Relaxed point defects in Fe3Rh3Si2 (Pmmm)

Each is one defect in a periodic cell, named by the atoms that it adds and removes. Nearby atoms may have rearranged, and its site needn't be the most stable one. Unless it was free, the lattice is the bulk crystal's, which may come from another functional.

One Fe vacancy (Fe23Rh24Si16, net moment 77.4 μB), relaxed in r2SCAN:
63
Lattice="-8.1712 0 5.9228 -8.1712 0 -5.9228 0 -8.3309 -5.9228" pbc="T T T"
Rh -8.169 -4.171 -8.884
Si -12.261 -6.25 -7.364
Si -8.166 -6.261 -7.391
Si -4.091 -6.261 -7.391
Si -8.167 -2.081 -7.364
Fe -10.214 -4.165 -7.342
Fe -6.128 -4.151 -7.334
Rh -14.3 -6.291 -5.905
Rh -10.203 -6.242 -5.921
Rh -6.128 -6.249 -5.932
Rh -2.053 -6.242 -5.921
Fe -12.258 -4.171 -5.921
Fe -8.17 -4.16 -5.921
Fe -4.087 -4.16 -5.921
Si -16.317 -6.287 -4.469
Si -12.282 -6.287 -4.469
Si -8.168 -6.243 -4.471
Si -4.088 -6.243 -4.471
Fe -10.214 -4.165 -4.499
Fe -6.128 -4.153 -4.507
Si -8.146 -2.044 -4.469
Rh -14.3 -6.263 -2.979
Rh -6.128 -6.252 -2.963
Rh -10.207 -6.25 -2.961
Rh -2.05 -6.25 -2.961
Rh -12.259 -4.171 -2.961
Rh -8.169 -4.16 -2.961
Rh -4.088 -4.16 -2.961
Rh -10.221 -2.081 -2.961
Rh -6.128 -2.068 -2.979
Rh -8.159 0 -2.977
Si -8.166 -2.07 -1.468
Si -4.091 -2.07 -1.468
Fe -6.128 0 -1.451
Si -8.167 -6.25 -1.441
Fe -10.214 -4.165 -1.419
Fe -6.128 -4.18 -1.412
Si -12.261 -2.081 -1.441
Fe -14.3 0 -1.387
Fe -10.223 0 -1.414
Fe -2.034 0 -1.414
Fe -8.17 -4.171 0.002
Rh -10.203 -2.089 0.001
Rh -6.128 -2.082 -0.009
Rh -2.053 -2.089 0.001
Rh -14.3 -2.04 0.018
Fe -12.24 0 -0.003
Fe -8.167 0 -0.001
Fe -4.09 0 -0.001
Fe -0.017 0 -0.003
Fe -10.214 -4.165 1.424
Fe -6.128 -4.178 1.416
Fe -10.22 0 1.418
Fe -6.128 0 1.41
Fe -2.037 0 1.418
Si -8.168 -2.087 1.452
Si -4.088 -2.087 1.452
Si -12.282 -2.044 1.454
Rh -12.269 0 2.946
Rh -10.207 -2.081 2.961
Rh -6.128 -2.079 2.96
Rh -8.164 0 2.959
Rh -4.093 0 2.959

One Rh vacancy (Fe24Rh23Si16, net moment 81.1 μB), relaxed in r2SCAN:
63
Lattice="-8.1712 0 5.9228 -8.1712 0 -5.9228 0 -8.3309 -5.9228" pbc="T T T"
Rh -6.128 -6.248 -8.805
Fe -10.203 -8.327 -7.35
Fe -2.054 -8.327 -7.35
Si -8.18 -6.248 -7.372
Si -4.077 -6.248 -7.372
Fe -10.203 -4.169 -7.35
Si -8.162 -2.074 -7.379
Fe -14.3 -8.157 -7.272
Si -12.341 -6.248 -7.313
Fe -6.128 -4.131 -7.323
Fe -12.248 -8.299 -5.923
Rh -10.207 -6.248 -5.923
Rh -6.128 -6.248 -5.923
Rh -2.049 -6.248 -5.923
Fe -12.248 -4.198 -5.923
Fe -8.165 -4.145 -5.923
Fe -14.3 -8.157 -4.573
Fe -10.203 -8.327 -4.495
Fe -2.054 -8.327 -4.495
Si -12.341 -6.248 -4.533
Si -8.18 -6.248 -4.473
Si -4.077 -6.248 -4.473
Fe -10.203 -4.169 -4.495
Fe -6.128 -4.131 -4.522
Si -8.162 -2.074 -4.467
Rh -10.214 -6.248 -2.961
Rh -6.128 -6.248 -3.041
Rh -2.043 -6.248 -2.961
Rh -12.269 -4.146 -2.97
Rh -8.159 -4.146 -2.952
Rh -4.098 -4.146 -2.952
Rh -10.214 -2.083 -2.961
Rh -6.128 -2.083 -2.961
Rh -2.043 -2.083 -2.961
Rh -12.269 -0.019 -2.952
Rh -8.159 -0.019 -2.97
Rh -4.098 -0.019 -2.97
Si -12.266 -2.074 -1.456
Si -8.162 -2.092 -1.456
Si -4.095 -2.092 -1.456
Si -8.087 -6.248 -1.39
Fe -10.225 -4.169 -1.427
Fe -6.128 -0.034 -1.401
Fe -6.128 -4.339 -1.349
Fe -8.18 -8.299 0
Fe -8.18 -4.198 0
Fe -12.263 -4.145 0
Rh -6.128 -2.163 0
Rh -10.214 -2.083 0
Rh -2.043 -2.083 0
Rh -14.3 -2.002 0
Fe -8.165 -0.021 0
Fe -4.091 -0.021 0
Fe -6.128 -4.339 1.349
Si -8.087 -6.248 1.39
Fe -10.225 -4.169 1.427
Fe -6.128 -0.034 1.401
Si -12.266 -2.074 1.456
Si -8.162 -2.092 1.456
Si -4.095 -2.092 1.456
Rh -8.159 -4.146 2.952
Rh -6.128 -2.083 2.961
Rh -8.159 -0.019 2.97

One Si vacancy (Fe24Rh24Si15, net moment 80.9 μB), relaxed in r2SCAN:
63
Lattice="-8.1712 0 5.9228 -8.1712 0 -5.9228 0 -8.3309 -5.9228" pbc="T T T"
Si -8.171 -6.248 -7.498
Si -12.247 -6.248 -7.376
Si -4.096 -6.248 -7.376
Si -8.171 -2.112 -7.397
Fe -14.306 -8.33 -7.34
Fe -2.036 -8.33 -7.34
Fe -10.213 -4.166 -7.34
Fe -6.129 -4.166 -7.34
Fe -8.171 -8.326 -5.919
Rh -14.24 -6.248 -5.947
Rh -10.199 -6.248 -5.916
Rh -6.143 -6.248 -5.916
Rh -2.102 -6.248 -5.947
Fe -8.171 -4.17 -5.919
Rh -6.129 -2.079 -5.922
Fe -8.171 -0.038 -5.944
Fe -14.331 -8.296 -4.503
Fe -2.011 -8.296 -4.503
Si -12.26 -6.248 -4.469
Si -8.171 -6.248 -4.464
Si -4.082 -6.248 -4.469
Fe -10.214 -4.163 -4.506
Fe -6.128 -4.163 -4.506
Si -8.171 -2.077 -4.465
Rh -10.196 -6.248 -2.967
Rh -6.146 -6.248 -2.967
Rh -12.253 -4.166 -2.965
Rh -8.171 -4.154 -2.966
Rh -4.089 -4.166 -2.965
Rh -14.276 -2.083 -2.967
Rh -10.237 -2.082 -2.967
Rh -6.105 -2.082 -2.967
Rh -2.066 -2.083 -2.967
Rh -14.26 -6.248 -2.936
Rh -2.082 -6.248 -2.936
Rh -8.171 -0.056 -2.945
Si -12.257 -2.083 -1.451
Si -8.171 -2.054 -1.474
Si -4.086 -2.083 -1.451
Fe -10.207 -4.167 -1.417
Fe -6.135 -4.167 -1.417
Fe -10.213 0.001 -1.418
Fe -6.129 0.001 -1.418
Si -8.171 -6.248 -1.35
Fe -12.263 -4.155 0
Fe -4.08 -4.155 0
Fe -8.171 -4.127 -0.021
Rh -10.213 -2.087 0.001
Rh -6.129 -2.087 0.001
Rh -2.042 -2.079 0.001
Fe -12.251 -0.01 0
Fe -4.091 -0.01 0
Fe -10.182 -4.2 1.42
Fe -6.16 -4.2 1.42
Si -12.257 -2.083 1.444
Si -4.086 -2.083 1.444
Fe -10.214 -0.002 1.416
Fe -6.128 -0.002 1.416
Si -8.171 -2.089 1.458
Rh -8.171 -4.109 2.978
Rh -12.253 0.001 2.958
Rh -8.171 -0.012 2.956
Rh -4.089 0.001 2.958
